Relaxed point defects in TmHI2 (P63/mmc)

Each is one defect in a periodic cell, named by the atoms that it adds and removes. Nearby atoms may have rearranged, and its site needn't be the most stable one. Unless it was free, the lattice is the bulk crystal's, which may come from another functional.

H in place of one Tm atom (H15I28Tm13, charge -2), relaxed in r2SCAN+rVV10:
56
Lattice="7.8409 6.7904 0 -1.9602 10.1857 0 0 0 15.3799" pbc="T T T"
I 3.878 4.481 1.623
I -0.01 4.578 1.634
I 1.997 7.895 1.623
I 5.902 7.918 1.737
I -0.021 11.293 1.735
I 3.915 11.322 1.688
I 5.863 14.722 1.749
Tm 1.896 3.397 3.746
Tm 3.943 6.732 3.723
Tm 1.932 10.134 3.731
Tm 5.908 10.2 3.745
H -0.014 2.581 3.809
H 5.579 5.491 3.797
H 1.955 5.652 3.766
Tm -0.02 6.849 3.783
H 0.296 8.89 3.811
H 3.95 9.018 3.79
H 1.908 12.428 3.805
H 5.876 12.432 3.79
Tm 3.901 13.623 3.788
H -0.023 0.91 5.713
I 3.858 4.475 5.938
I -0.009 4.584 5.937
I 2.073 7.899 5.935
I 5.945 7.928 5.891
I -0.075 11.279 5.889
I 3.873 11.293 5.88
I 5.864 14.683 5.889
I 0.004 2.249 9.436
I 1.963 5.642 9.44
I 5.882 5.637 9.433
I 0.004 9.031 9.432
I 3.928 9.036 9.437
I 1.958 12.427 9.434
I 5.881 12.431 9.436
Tm 1.975 3.369 11.522
H 0.004 4.508 11.521
H 3.927 4.508 11.52
Tm 0.01 6.766 11.519
Tm 3.938 6.766 11.521
H 1.965 7.906 11.519
H 5.889 7.903 11.52
Tm -1.947 10.158 11.524
Tm 1.974 10.158 11.523
Tm 5.893 10.165 11.526
H 0.002 11.298 11.519
H 3.923 11.3 11.521
Tm 3.932 13.553 11.523
H 5.884 14.696 11.519
I 0.006 2.245 13.602
I 1.964 5.641 13.589
I 5.884 5.64 13.604
I 0.001 9.033 13.603
I 3.929 9.036 13.6
I 1.959 12.425 13.599
I 5.883 12.435 13.601

H in place of one Tm atom (H15I28Tm13, charge -1, atomic moments summing to 0.7 μB), relaxed in r2SCAN+rVV10:
56
Lattice="7.8409 6.7904 0 -1.9602 10.1857 0 0 0 15.3799" pbc="T T T"
I 1.999 7.895 1.642
I 3.892 4.492 1.666
I -0.036 4.593 1.653
I 3.912 11.304 1.689
I 5.917 7.916 1.776
I -0.04 11.297 1.753
I 5.86 14.723 1.754
Tm 1.931 3.408 3.746
Tm 3.927 6.77 3.747
Tm 1.922 10.129 3.739
H -0.017 2.583 3.783
H 5.625 5.49 3.787
H 1.962 5.653 3.769
Tm -0.015 6.839 3.796
H 0.272 8.886 3.802
H 3.941 9.024 3.799
Tm 5.881 10.206 3.766
H 1.912 12.426 3.801
H 5.865 12.431 3.792
Tm 3.936 13.575 3.792
H 0 0.931 5.71
I 3.882 4.491 5.897
I -0.021 4.579 5.919
I 2.049 7.9 5.931
I 5.936 7.936 5.902
I -0.079 11.289 5.894
I 3.858 11.291 5.888
I 5.863 14.688 5.872
I 0.005 2.246 9.432
I 1.963 5.638 9.43
I 5.883 5.636 9.428
I 0.004 9.03 9.428
I 3.927 9.033 9.432
I 1.958 12.427 9.427
I 5.882 12.429 9.43
Tm 1.975 3.367 11.518
H 0.006 4.506 11.516
H 3.927 4.506 11.516
Tm 0.011 6.764 11.515
Tm 3.938 6.764 11.516
H 1.966 7.902 11.517
H 5.889 7.9 11.516
Tm -1.946 10.157 11.519
Tm 1.973 10.156 11.518
Tm 5.894 10.162 11.519
H 0.004 11.296 11.516
H 3.922 11.297 11.517
Tm 3.932 13.552 11.517
H 5.885 14.693 11.516
I 0.005 2.244 13.599
I 1.964 5.639 13.591
I 5.884 5.639 13.6
I 0.002 9.033 13.601
I 3.929 9.033 13.597
I 1.957 12.426 13.597
I 5.883 12.433 13.595

Tm in place of one I atom (H14I27Tm15, charge +2), relaxed in r2SCAN+rVV10:
56
Lattice="7.8409 6.7904 0 -1.9602 10.1857 0 0 0 15.3799" pbc="T T T"
I 0.049 4.556 1.816
I 3.968 4.556 1.814
I 2.015 7.949 1.788
I 5.921 7.95 1.816
I 0.04 11.345 1.814
I 3.978 11.35 1.8
I 5.92 14.745 1.805
Tm 2.044 10.202 3.845
Tm 0.011 0.028 3.876
H 0.062 2.303 3.948
Tm 2.012 3.436 3.856
H 1.97 5.673 3.922
H 5.918 5.72 3.929
Tm 3.95 6.818 3.892
Tm 0.041 6.874 3.852
H 0.052 9.13 3.914
H 3.998 9.066 3.908
Tm 5.909 10.21 3.878
H 1.964 12.453 3.923
H 5.975 12.456 3.931
Tm 3.961 13.608 3.895
I 3.958 4.555 5.979
I 2.006 7.958 5.963
I 3.954 11.334 5.968
I 5.926 14.74 5.965
I 0.016 4.568 6.062
I 5.975 7.981 6.086
I 0.04 11.315 6.057
Tm 0.789 2.721 8.394
I 1.811 5.522 9.343
I 1.782 12.418 9.341
I 5.832 5.63 9.425
I 3.889 8.969 9.42
I -0.101 9.077 9.392
I 5.83 12.335 9.392
H 1.865 7.821 11.429
H 5.906 7.912 11.445
H 3.769 11.319 11.434
H -0.054 4.434 11.478
H 3.844 4.475 11.483
Tm -0.103 6.745 11.533
Tm 3.878 6.717 11.526
Tm 7.797 6.811 11.532
Tm 1.898 10.127 11.507
Tm 5.892 10.094 11.509
H -0.096 11.315 11.488
Tm 3.867 13.542 11.531
H 5.811 14.626 11.482
Tm 1.852 3.318 11.689
I 1.878 5.647 13.625
I 5.816 5.616 13.591
I -0.057 9.016 13.584
I 3.859 8.995 13.55
I 1.92 12.385 13.628
I 5.804 12.389 13.586
I -0.088 2.205 13.697

Tm in place of one I atom (H14I27Tm15, charge +4), loosely relaxed in r2SCAN+rVV10:
56
Lattice="7.8409 6.7904 0 -1.9602 10.1857 0 0 0 15.3799" pbc="T T T"
I 0.204 4.612 1.821
I 4.146 4.608 1.811
I 2.18 8.015 1.763
I 6.104 8.014 1.823
I 0.201 11.409 1.825
I 4.148 11.414 1.804
I 6.062 14.824 1.803
Tm 2.198 3.503 3.85
Tm 0.205 6.963 3.826
Tm 2.229 10.261 3.834
H 2.145 5.734 3.891
Tm 4.092 6.866 3.857
H 0.222 9.201 3.905
Tm -1.76 10.272 3.898
Tm 6.08 10.285 3.884
H 2.149 12.515 3.92
H 6.142 12.517 3.915
Tm 4.14 13.67 3.911
H 0.203 2.342 4.006
H 6.08 5.86 3.994
H 4.225 9.087 3.95
I 4.129 4.632 5.99
I 0.199 4.696 6.034
I 2.194 8.019 5.961
I 4.128 11.404 5.975
I 6.107 14.807 5.988
I 0.268 11.375 6.066
I 6.289 8.119 6.448
Tm 0.658 2.652 8.038
I 1.692 5.479 9.355
I 3.818 8.861 9.424
I 5.727 12.235 9.427
I 5.673 5.431 9.462
I 1.571 12.279 9.5
I -0.288 9.091 9.562
H 0.149 2.461 10.152
H -0.189 4.41 11.545
H 3.69 4.421 11.549
H 1.803 7.697 11.489
H 5.761 7.758 11.48
H 3.762 11.132 11.504
Tm 1.736 3.448 11.646
Tm -0.238 6.641 11.58
Tm 3.769 6.62 11.559
Tm 1.968 9.87 11.562
Tm 5.763 10.015 11.555
Tm 3.734 13.366 11.576
H 5.635 14.474 11.587
Tm 5.489 16.618 11.672
I 1.715 12.213 13.532
I -0.1 2.026 13.554
I -0.173 8.932 13.593
I 3.842 8.873 13.649
I 5.7 12.238 13.642
I 5.625 5.411 13.717
I 1.762 5.575 13.678

Tm in place of one I atom (H14I27Tm15, charge -2, atomic moments summing to 1.6 μB), loosely relaxed in r2SCAN+rVV10:
56
Lattice="7.8409 6.7904 0 -1.9602 10.1857 0 0 0 15.3799" pbc="T T T"
I 5.901 7.921 1.74
I -0.019 11.326 1.729
I -0.01 4.499 1.754
I 3.903 4.541 1.784
I 1.939 7.906 1.772
I 3.899 11.297 1.781
I 5.869 14.714 1.784
Tm 3.947 6.841 3.845
Tm 0.01 0.046 3.878
H -0.001 2.257 3.906
Tm 1.918 3.366 3.872
H 1.898 5.639 3.884
H 5.88 5.694 3.891
Tm -0.025 6.74 3.853
H 3.952 9.041 3.888
H -0.018 9.077 3.881
Tm 5.91 10.148 3.883
Tm 1.874 10.194 3.859
H 1.955 12.421 3.883
H 5.866 12.429 3.894
Tm 3.882 13.573 3.859
I 3.905 4.544 5.939
I 1.947 7.912 5.946
I 5.871 14.701 5.947
I 0.008 4.474 6.033
I 3.889 11.306 5.957
I 5.937 7.929 6.057
I -0.065 11.35 6.062
Tm -0.323 2.5 8.836
I 1.963 5.648 9.405
I 5.949 5.661 9.372
I 4.007 9.035 9.386
I 0.025 9.053 9.402
I 5.94 12.35 9.352
I 1.967 12.466 9.392
Tm 0.016 0.234 11.408
H 5.903 14.512 11.429
Tm 1.823 3.301 11.456
H -0.006 4.532 11.491
H 4.055 4.589 11.451
Tm -0.005 6.776 11.501
Tm 3.982 6.769 11.499
H 2.009 7.934 11.453
H 5.878 7.948 11.496
Tm 1.994 10.204 11.493
H 0.024 11.335 11.452
H 3.899 11.344 11.478
Tm 3.961 13.571 11.489
Tm 5.986 10.131 11.605
I 0.007 9.073 13.535
I 1.984 5.646 13.551
I 5.951 5.673 13.557
I 3.901 9.036 13.611
I 1.969 12.465 13.569
I 5.895 12.45 13.645
I 0.029 2.256 13.748

Tm in place of one I atom (H14I27Tm15, charge +3, atomic moments summing to 0.6 μB), loosely relaxed in r2SCAN+rVV10:
56
Lattice="7.8409 6.7904 0 -1.9602 10.1857 0 0 0 15.3799" pbc="T T T"
I -0.189 4.422 1.786
I 3.723 4.411 1.785
I 1.763 7.812 1.753
I 5.684 7.803 1.755
I -0.201 11.207 1.79
I 3.729 11.218 1.757
I 5.683 14.602 1.78
Tm 1.753 3.287 3.798
Tm -0.194 6.732 3.834
Tm 3.696 6.709 3.82
Tm 7.581 6.667 3.831
H 3.72 8.938 3.819
Tm 5.649 10.047 3.813
Tm 1.789 10.068 3.815
Tm 3.741 13.443 3.84
H -0.166 2.17 3.904
H 1.747 5.508 3.912
H 5.63 5.513 3.889
H -0.204 8.995 3.888
H 1.715 12.337 3.915
H 5.734 12.311 3.887
I 1.773 7.831 5.934
I 5.66 7.803 5.933
I 3.733 11.193 5.929
I 5.679 14.598 5.941
I -0.268 4.435 6.072
I 3.734 4.425 6.058
I -0.221 11.135 6.075
Tm 1.687 3.24 7.933
I 2.075 5.784 9.401
I 2.131 12.498 9.402
I 6.068 5.775 9.477
I 4.126 9.115 9.472
I 0.12 9.157 9.48
I 6.032 12.506 9.486
H 0.164 4.485 11.464
H 4.061 4.6 11.515
H 2.112 7.963 11.521
H 6.183 8.087 11.462
H 4.03 11.418 11.539
H 0.048 11.474 11.463
Tm 0.122 6.876 11.599
Tm 4.118 6.863 11.579
Tm -1.789 10.239 11.626
Tm 2.121 10.222 11.57
Tm 6.017 10.288 11.61
Tm 4.098 13.681 11.598
H 6.031 14.783 11.593
Tm 2.118 3.472 11.666
I 2.097 5.749 13.643
I 4.068 9.111 13.63
I 2.111 12.502 13.64
I 0.135 2.339 13.685
I 6.019 5.738 13.659
I 0.167 9.135 13.655
I 6.024 12.531 13.664

Tm in place of one I atom (H14I27Tm15, charge +1, atomic moments summing to 0.8 μB), relaxed in r2SCAN+rVV10:
56
Lattice="7.8409 6.7904 0 -1.9602 10.1857 0 0 0 15.3799" pbc="T T T"
I 3.949 4.548 1.813
I 0.037 4.551 1.821
I 1.998 7.948 1.801
I 5.906 7.945 1.815
I 0.03 11.339 1.821
I 3.961 11.345 1.809
I 5.912 14.738 1.809
Tm 0.003 0.027 3.891
H 0.039 2.29 3.932
Tm 1.991 3.426 3.885
H 1.962 5.67 3.923
H 5.913 5.699 3.915
Tm 0.027 6.849 3.879
Tm 3.94 6.812 3.896
H 0.035 9.113 3.918
H 3.968 9.067 3.906
Tm 2.01 10.206 3.877
Tm 5.898 10.205 3.892
H 1.958 12.454 3.924
H 5.951 12.456 3.927
Tm 3.948 13.607 3.897
I 3.953 4.55 5.976
I 1.991 7.95 5.97
I 5.923 7.956 6.04
I 3.943 11.335 5.974
I 5.915 14.731 5.973
I 0.019 4.534 6.06
I 0.004 11.337 6.058
Tm 0.726 2.701 8.666
I 1.854 5.583 9.34
I 1.835 12.417 9.342
I 5.843 5.631 9.41
I 3.895 8.976 9.412
I -0.091 9.079 9.382
I 5.847 12.338 9.37
H -0.035 4.427 11.439
H 1.882 7.849 11.436
H 5.88 7.896 11.449
H 3.794 11.32 11.435
H 3.884 4.493 11.491
Tm 3.887 6.723 11.52
Tm -0.076 6.75 11.505
Tm 7.791 6.838 11.507
Tm 1.915 10.149 11.491
Tm 5.915 10.074 11.477
H -0.081 11.326 11.459
Tm 3.883 13.539 11.508
H 5.822 14.62 11.464
Tm 1.897 3.338 11.65
I 3.871 9.002 13.549
I 5.84 5.614 13.586
I 1.89 5.663 13.616
I -0.046 9.025 13.563
I 1.945 12.388 13.623
I 5.832 12.395 13.564
I -0.059 2.218 13.685

Tm in place of one I atom (H14I27Tm15, charge -1, atomic moments summing to 2.2 μB), relaxed in r2SCAN+rVV10:
56
Lattice="7.8409 6.7904 0 -1.9602 10.1857 0 0 0 15.3799" pbc="T T T"
I 5.892 7.942 1.745
I -0.012 4.528 1.781
I 3.921 4.545 1.781
I 1.954 7.93 1.769
I -0.014 11.335 1.762
I 3.916 11.326 1.773
I 5.878 14.723 1.773
H 0 2.28 3.873
Tm 1.951 3.4 3.864
H 1.921 5.666 3.877
H 5.879 5.696 3.877
Tm -0.016 6.812 3.85
Tm 3.946 6.839 3.856
Tm 7.82 6.843 3.883
H -0.002 9.08 3.869
H 3.944 9.05 3.871
Tm 1.917 10.207 3.855
Tm 5.866 10.161 3.873
H 1.946 12.452 3.869
H 5.882 12.453 3.878
Tm 3.907 13.591 3.862
I 3.927 4.549 5.939
I 1.96 7.938 5.944
I 5.88 14.72 5.947
I -0.006 4.53 5.982
I 5.93 7.969 6.04
I 3.901 11.328 5.954
I -0.035 11.355 6.011
Tm 0.009 3.062 9.066
I 5.92 12.385 9.349
I 1.925 5.616 9.365
I 5.902 5.651 9.403
I 3.948 8.999 9.422
I -0.008 9.096 9.385
I 1.934 12.437 9.404
H 0.004 4.02 11.092
Tm 0.019 0.154 11.436
H 5.882 14.623 11.443
H 3.979 4.512 11.505
Tm 3.951 6.733 11.527
Tm -0.01 6.864 11.46
H 1.947 7.907 11.467
H 5.858 7.877 11.506
Tm 1.976 10.174 11.509
H 0.042 11.297 11.497
H 3.88 11.313 11.496
Tm 3.942 13.545 11.496
Tm 1.963 3.27 11.596
Tm 5.894 10.052 11.584
I 1.901 5.635 13.538
I 5.943 12.42 13.544
I 5.911 5.629 13.579
I -0.011 9.049 13.564
I 3.857 8.975 13.639
I -0.004 2.219 13.725
I 2.038 12.405 13.66

Tm in place of one H atom (H13I28Tm15, charge +2), relaxed in r2SCAN+rVV10:
56
Lattice="7.8409 6.7904 0 -1.9602 10.1857 0 0 0 15.3799" pbc="T T T"
Tm -0.067 2.243 1.064
I 0.008 4.916 1.718
I 5.462 7.701 1.668
I 0.336 11.174 1.699
I 3.873 4.492 1.869
I 1.924 7.934 1.942
I 3.972 11.309 1.86
I 5.852 14.778 1.854
H 1.968 12.427 3.945
Tm 1.982 3.414 3.951
H 1.922 5.647 3.98
H 5.84 5.668 3.954
H 3.923 9.042 3.977
H -0.024 9.088 3.977
Tm 5.825 10.218 3.965
H 5.881 12.479 3.95
Tm 3.905 13.597 3.965
Tm 5.846 16.935 3.966
Tm 3.827 6.741 4.067
Tm -0.05 6.891 4.064
Tm 2.019 10.171 4.051
I -0.017 4.507 5.977
I 5.884 7.937 5.985
I -0.04 11.339 5.976
I 3.905 4.506 6.075
I 1.94 7.933 6.116
I 3.923 11.342 6.073
I 5.841 14.726 6.09
I 0.021 2.252 9.423
I 1.974 5.662 9.416
I 5.891 5.652 9.397
I 0.021 9.046 9.41
I 3.932 9.044 9.409
I 1.987 12.428 9.394
I 5.906 12.448 9.398
Tm 2.041 3.406 11.445
Tm -1.94 10.118 11.449
Tm 5.859 10.205 11.447
H 0.028 4.492 11.514
H 3.944 4.529 11.479
Tm 0.021 6.774 11.5
Tm 3.958 6.789 11.495
H 1.977 7.915 11.499
H 5.93 7.941 11.515
Tm 1.975 10.179 11.495
H -0.013 11.323 11.511
H 3.935 11.318 11.478
Tm 3.947 13.57 11.473
H 5.898 14.701 11.477
I 0.031 2.256 13.554
I 1.993 5.649 13.583
I 5.911 5.638 13.583
I 0.009 9.045 13.591
I 3.934 9.064 13.583
I 5.882 12.434 13.585
I 1.989 12.453 13.58

Tm in place of one H atom (H13I28Tm15, charge +4), loosely relaxed in r2SCAN+rVV10:
56
Lattice="7.8409 6.7904 0 -1.9602 10.1857 0 0 0 15.3799" pbc="T T T"
Tm 0.016 2.238 0.512
I 3.953 4.548 1.893
I 3.889 11.299 1.882
I 5.904 14.668 1.898
I 0.014 4.639 1.952
I 1.971 7.915 1.975
I 5.773 7.856 1.964
I 0.129 11.238 1.96
H 5.886 5.593 4.008
H 1.995 5.662 4.046
H 0.012 9.009 4.044
H 3.897 9.054 4.049
H 2.004 12.457 4.008
H 5.855 12.46 4.004
Tm 3.916 13.559 4.008
Tm 2.223 3.52 4.094
Tm 0.018 6.841 4.12
Tm 3.856 6.766 4.124
Tm 2.015 10.135 4.122
Tm 5.636 10.326 4.096
Tm 5.875 16.687 4.096
I 0.011 4.429 5.973
I 5.958 7.963 5.977
I -0.063 11.348 5.979
I 3.99 4.542 6.16
I 1.965 7.917 6.156
I 3.871 11.344 6.168
I 5.877 14.636 6.152
I -0.006 2.277 9.345
I 1.972 12.44 9.35
I 1.961 5.695 9.351
I 5.846 5.659 9.356
I 0.016 9.041 9.358
I 3.882 9.047 9.358
I 5.878 12.489 9.352
Tm 2.055 3.464 11.326
Tm 5.78 10.248 11.321
Tm 5.885 16.879 11.326
H -0.01 4.549 11.432
H 3.946 4.556 11.449
H 5.856 7.935 11.433
H 0.002 11.326 11.43
H 3.886 11.344 11.447
H 5.876 14.692 11.447
Tm 0.017 6.776 11.47
Tm 3.921 6.813 11.471
H 1.95 7.94 11.496
Tm 1.94 10.191 11.469
Tm 3.918 13.586 11.456
I -0.012 2.284 13.18
I 1.952 5.639 13.582
I 5.897 5.693 13.561
I -0.032 9.08 13.574
I 3.935 9.079 13.572
I 5.873 12.431 13.558
I 1.915 12.474 13.566

Tm in place of one H atom (H13I28Tm15, charge -2), loosely relaxed in r2SCAN+rVV10:
56
Lattice="7.8409 6.7904 0 -1.9602 10.1857 0 0 0 15.3799" pbc="T T T"
I 0.848 10.837 0.75
Tm 0.644 2.047 1.651
I -0.102 4.801 1.767
I 5.738 7.872 1.78
I 3.82 4.518 1.908
I 4.017 11.381 1.944
I 5.837 14.828 1.915
I 1.983 7.859 1.995
Tm 1.491 10.479 3.697
H 4.112 8.908 3.944
H 1.822 12.567 3.916
H 1.862 5.716 4.047
H 5.765 5.672 4.005
H -0.164 9.123 3.951
Tm 5.812 10.179 3.995
H 5.861 12.553 3.975
Tm 3.851 13.642 3.997
Tm 3.855 6.801 4.07
Tm 7.748 6.845 4.128
Tm -0.079 6.881 4.066
Tm 1.873 3.453 4.154
I 1.896 8.064 6.02
I 3.774 11.327 5.957
I -0.13 4.572 6.097
I 5.813 7.971 6.134
I 5.804 14.714 6.129
I 3.893 4.569 6.162
I -0.071 11.358 6.17
I 0.004 2.264 9.34
I 1.972 5.638 9.387
I 5.919 5.683 9.414
I 0.019 9.038 9.403
I 3.957 9.026 9.419
I 1.978 12.44 9.38
I 5.899 12.38 9.381
Tm 1.927 3.344 11.434
H 3.96 4.564 11.438
Tm 0.01 6.738 11.419
Tm 2.014 10.17 11.444
Tm 3.985 13.569 11.412
H 5.897 14.619 11.439
Tm 0.033 0.079 11.486
H 0.014 4.444 11.499
Tm 3.941 6.751 11.489
H 2.004 7.882 11.466
H 5.922 7.932 11.532
Tm 5.973 10.115 11.516
H -0.015 11.335 11.494
H 3.943 11.285 11.464
I -0.009 8.929 13.418
I 2.04 12.52 13.403
I 1.965 5.61 13.556
I 5.916 5.626 13.554
I 3.898 9.036 13.596
I 5.891 12.414 13.564
I -0.007 2.145 13.786

Tm in place of one H atom (H13I28Tm15, charge +3, atomic moments summing to 0.6 μB), loosely relaxed in r2SCAN+rVV10:
56
Lattice="7.8409 6.7904 0 -1.9602 10.1857 0 0 0 15.3799" pbc="T T T"
Tm -0.065 2.261 0.817
I 0.007 4.833 1.806
I 5.557 7.764 1.789
I 0.238 11.2 1.789
I 3.883 4.514 1.872
I 3.922 11.311 1.872
I 5.856 14.74 1.868
I 1.926 7.931 1.95
Tm 2.061 3.46 4
H 1.936 5.654 4.01
H 5.856 5.651 3.971
H -0.032 9.068 3.996
H 3.9 9.058 3.999
Tm 5.744 10.264 4.009
H 1.959 12.443 3.96
H 5.853 12.469 3.962
Tm 3.893 13.596 3.978
Tm 5.844 16.847 4.003
Tm 3.818 6.752 4.091
Tm -0.036 6.882 4.088
Tm 2 10.157 4.078
I -0.015 4.491 5.975
I 5.896 7.945 5.975
I -0.062 11.348 5.973
I 3.908 4.517 6.104
I 1.938 7.929 6.14
I 3.901 11.345 6.094
I 5.842 14.717 6.104
I 0.023 2.254 9.401
I 1.981 5.671 9.393
I 5.885 5.657 9.388
I 0.034 9.037 9.392
I 3.927 9.042 9.391
I 1.994 12.417 9.384
I 5.916 12.457 9.385
Tm 2.063 3.426 11.402
Tm -1.929 10.096 11.409
Tm 5.843 10.212 11.407
H 0.025 4.504 11.482
H 3.96 4.535 11.467
Tm 0.036 6.773 11.496
Tm 3.954 6.797 11.493
H 1.983 7.917 11.497
H 5.924 7.933 11.487
Tm 1.975 10.168 11.493
H 0.006 11.322 11.479
H 3.93 11.323 11.467
Tm 3.951 13.572 11.471
H 5.903 14.689 11.469
I 0.044 2.255 13.421
I 1.993 5.639 13.587
I 5.918 5.656 13.581
I 0.008 9.049 13.594
I 3.953 9.06 13.592
I 5.897 12.426 13.581
I 1.978 12.452 13.573

Tm in place of one H atom (H13I28Tm15, charge +1, atomic moments summing to 0.8 μB), relaxed in r2SCAN+rVV10:
56
Lattice="7.8409 6.7904 0 -1.9602 10.1857 0 0 0 15.3799" pbc="T T T"
Tm -0.03 1.975 1.232
I 5.278 7.821 1.604
I 0.56 11.257 1.617
I 0.005 4.776 1.703
I 3.886 4.531 1.847
I 5.841 14.802 1.818
I 1.844 7.914 1.917
I 4.018 11.361 1.855
Tm 1.988 3.423 3.906
H 5.818 5.692 3.911
Tm 7.803 6.811 3.905
H -0.014 9.108 3.943
H 3.886 9.059 3.946
Tm 5.84 10.225 3.927
H 1.992 12.455 3.921
H 5.883 12.5 3.928
Tm 3.911 13.625 3.947
H 1.921 5.656 3.951
Tm 3.822 6.757 4.024
Tm -0.073 6.878 4.017
Tm 2.007 10.179 4.015
I -0.011 4.506 5.955
I 5.872 7.953 5.972
I 3.923 11.344 6.049
I -0.032 11.358 5.962
I 3.902 4.525 6.058
I 1.922 7.933 6.087
I 5.841 14.725 6.071
I 0.02 2.246 9.443
I 1.977 5.65 9.433
I 5.892 5.652 9.426
I 0.017 9.037 9.43
I 3.934 9.039 9.431
I 1.983 12.426 9.417
I 5.914 12.437 9.423
Tm 2.025 3.394 11.486
H 0.028 4.49 11.539
H 3.943 4.523 11.509
Tm 0.028 6.769 11.522
Tm 3.949 6.78 11.516
H 1.977 7.907 11.519
H 5.92 7.926 11.538
Tm -1.936 10.13 11.491
Tm 1.973 10.17 11.507
Tm 5.876 10.189 11.486
H -0.003 11.318 11.536
H 3.941 11.309 11.501
Tm 3.953 13.564 11.492
H 5.902 14.696 11.512
I 0.026 2.244 13.607
I 1.992 5.641 13.612
I 5.904 5.633 13.603
I 0.014 9.035 13.613
I 3.922 9.062 13.589
I 2 12.449 13.583
I 5.889 12.432 13.603

Tm in place of one H atom (H13I28Tm15, charge -1, atomic moments summing to 0.9 μB), loosely relaxed in r2SCAN+rVV10:
56
Lattice="7.8409 6.7904 0 -1.9602 10.1857 0 0 0 15.3799" pbc="T T T"
I 0.834 10.857 0.773
Tm 0.563 1.934 1.701
I 5.644 7.878 1.734
I -0.098 4.75 1.803
I 3.822 4.514 1.919
I 4.022 11.394 1.933
I 5.836 14.835 1.921
I 1.951 7.839 1.975
Tm 1.59 10.427 3.769
H 4.054 8.943 3.943
H 1.838 12.539 3.932
H 1.867 5.714 4.046
H 5.765 5.693 4.006
H -0.129 9.141 3.957
Tm 5.803 10.184 3.987
H 5.859 12.556 3.99
Tm 3.861 13.645 4.001
Tm 1.884 3.445 4.148
Tm 3.839 6.812 4.063
Tm -0.078 6.884 4.062
Tm 7.763 6.858 4.149
I 1.891 8.059 6.027
I 3.783 11.333 5.976
I -0.121 4.57 6.09
I 5.804 7.985 6.132
I 5.815 14.709 6.14
I 3.9 4.581 6.151
I -0.057 11.363 6.192
I 0.012 2.252 9.427
I 1.978 5.637 9.378
I 5.898 5.67 9.4
I 0.018 9.023 9.393
I 3.941 9.03 9.406
I 1.984 12.427 9.384
I 5.899 12.399 9.386
H 3.941 4.553 11.442
Tm 0.033 6.727 11.427
Tm 1.994 10.156 11.445
Tm 3.971 13.573 11.411
H 5.883 14.676 11.434
Tm 2.004 3.384 11.45
H 0.015 4.48 11.489
Tm 3.939 6.769 11.483
H 2.005 7.885 11.464
H 5.898 7.914 11.514
Tm -1.931 10.149 11.46
Tm 5.893 10.155 11.493
H 0.016 11.304 11.481
H 3.97 11.278 11.457
I -0.001 8.931 13.425
I 2.059 12.503 13.411
I 5.897 12.434 13.549
I 0.04 2.235 13.613
I 1.982 5.625 13.569
I 5.91 5.636 13.558
I 3.906 9.048 13.589

One H vacancy (H31I64Tm32, charge +1), relaxed in r2SCAN+rVV10:
127
Lattice="0 0 15.3799 15.6819 0 0 7.8409 13.5809 0" pbc="T T T"
I 7.839 4.536 1.747
I 3.977 4.564 1.718
I 11.701 4.563 1.719
I 5.883 7.924 1.744
I 9.795 7.924 1.744
I 7.84 11.257 1.718
I 5.876 1.136 1.755
I 9.798 1.134 1.756
I 13.722 7.923 1.756
I 17.639 7.924 1.755
I 11.762 11.323 1.757
I 15.679 11.323 1.755
I 19.599 11.324 1.757
I 1.91 1.165 1.869
I 13.767 1.166 1.868
I 15.68 4.472 1.866
H 3.987 2.316 3.845
H 7.838 2.268 3.845
H 11.689 2.316 3.845
Tm 5.919 3.404 3.845
Tm 9.756 3.403 3.845
Tm 2.18 3.528 3.845
Tm 13.497 3.525 3.844
H 5.89 5.671 3.845
H 9.789 5.67 3.845
H 13.644 5.695 3.845
H 17.718 5.698 3.845
Tm 3.943 6.829 3.845
Tm 7.838 6.794 3.845
Tm 11.734 6.827 3.845
Tm 15.679 6.829 3.845
H 7.84 9.043 3.845
H 11.76 9.057 3.845
H 15.681 9.063 3.845
H 19.602 9.058 3.845
Tm 5.862 10.152 3.845
Tm 9.816 10.151 3.845
Tm 13.726 10.192 3.845
Tm 17.632 10.193 3.845
H 9.792 12.368 3.845
H 21.568 12.368 3.845
H 13.726 12.45 3.845
H 17.633 12.45 3.845
Tm 7.839 13.331 3.845
Tm 11.792 13.566 3.845
Tm 15.677 13.577 3.845
Tm 19.565 13.567 3.845
I 1.91 1.165 5.822
I 13.767 1.166 5.822
I 15.681 4.472 5.823
I 5.876 1.136 5.935
I 9.798 1.134 5.934
I 7.839 4.536 5.943
I 5.883 7.924 5.946
I 9.796 7.924 5.946
I 13.723 7.923 5.934
I 17.639 7.924 5.934
I 11.762 11.323 5.933
I 15.679 11.323 5.935
I 19.599 11.324 5.933
I 3.977 4.565 5.972
I 11.701 4.563 5.971
I 7.84 11.257 5.972
I 3.919 2.262 9.444
I 7.841 2.261 9.446
I 11.764 2.261 9.444
I 15.682 2.261 9.441
I 5.88 5.66 9.449
I 9.803 5.66 9.449
I 13.724 5.655 9.442
I 17.639 5.656 9.441
I 7.842 9.054 9.449
I 11.764 9.052 9.447
I 15.682 9.053 9.446
I 19.601 9.052 9.446
I 13.725 12.449 9.446
I 17.641 12.448 9.446
I 9.802 12.453 9.443
I 21.564 12.453 9.442
Tm 0.002 0.001 11.536
Tm 3.925 -0.001 11.535
Tm 7.843 -0.001 11.535
Tm 11.762 -0.001 11.535
H 1.961 1.132 11.535
H 5.879 1.132 11.535
H 9.804 1.133 11.535
H 13.722 1.131 11.535
Tm 1.96 3.394 11.535
Tm 5.883 3.394 11.535
Tm 9.803 3.394 11.535
Tm 13.725 3.393 11.536
H 3.918 4.525 11.535
H 7.841 4.526 11.535
H 11.764 4.525 11.536
H 15.682 4.525 11.535
Tm 3.919 6.79 11.535
Tm 7.843 6.791 11.535
Tm 11.766 6.79 11.536
Tm 15.683 6.791 11.535
H 5.88 7.923 11.535
H 9.803 7.924 11.536
H 13.723 7.919 11.536
H 17.642 7.918 11.535
Tm 5.881 10.187 11.535
Tm 9.805 10.187 11.535
Tm 13.725 10.186 11.535
Tm 17.642 10.186 11.535
H 7.842 11.32 11.535
H 11.76 11.318 11.535
H 15.682 11.316 11.535
H 19.605 11.318 11.535
I 3.92 2.262 13.627
I 7.842 2.261 13.625
I 11.764 2.261 13.627
I 15.683 2.261 13.63
I 5.88 5.66 13.622
I 9.803 5.66 13.622
I 13.725 5.655 13.63
I 17.64 5.656 13.629
I 7.842 9.054 13.622
I 11.764 9.052 13.625
I 15.683 9.053 13.624
I 19.601 9.052 13.624
I 13.725 12.448 13.625
I 17.641 12.448 13.624
I 9.802 12.453 13.629
I 21.564 12.453 13.629
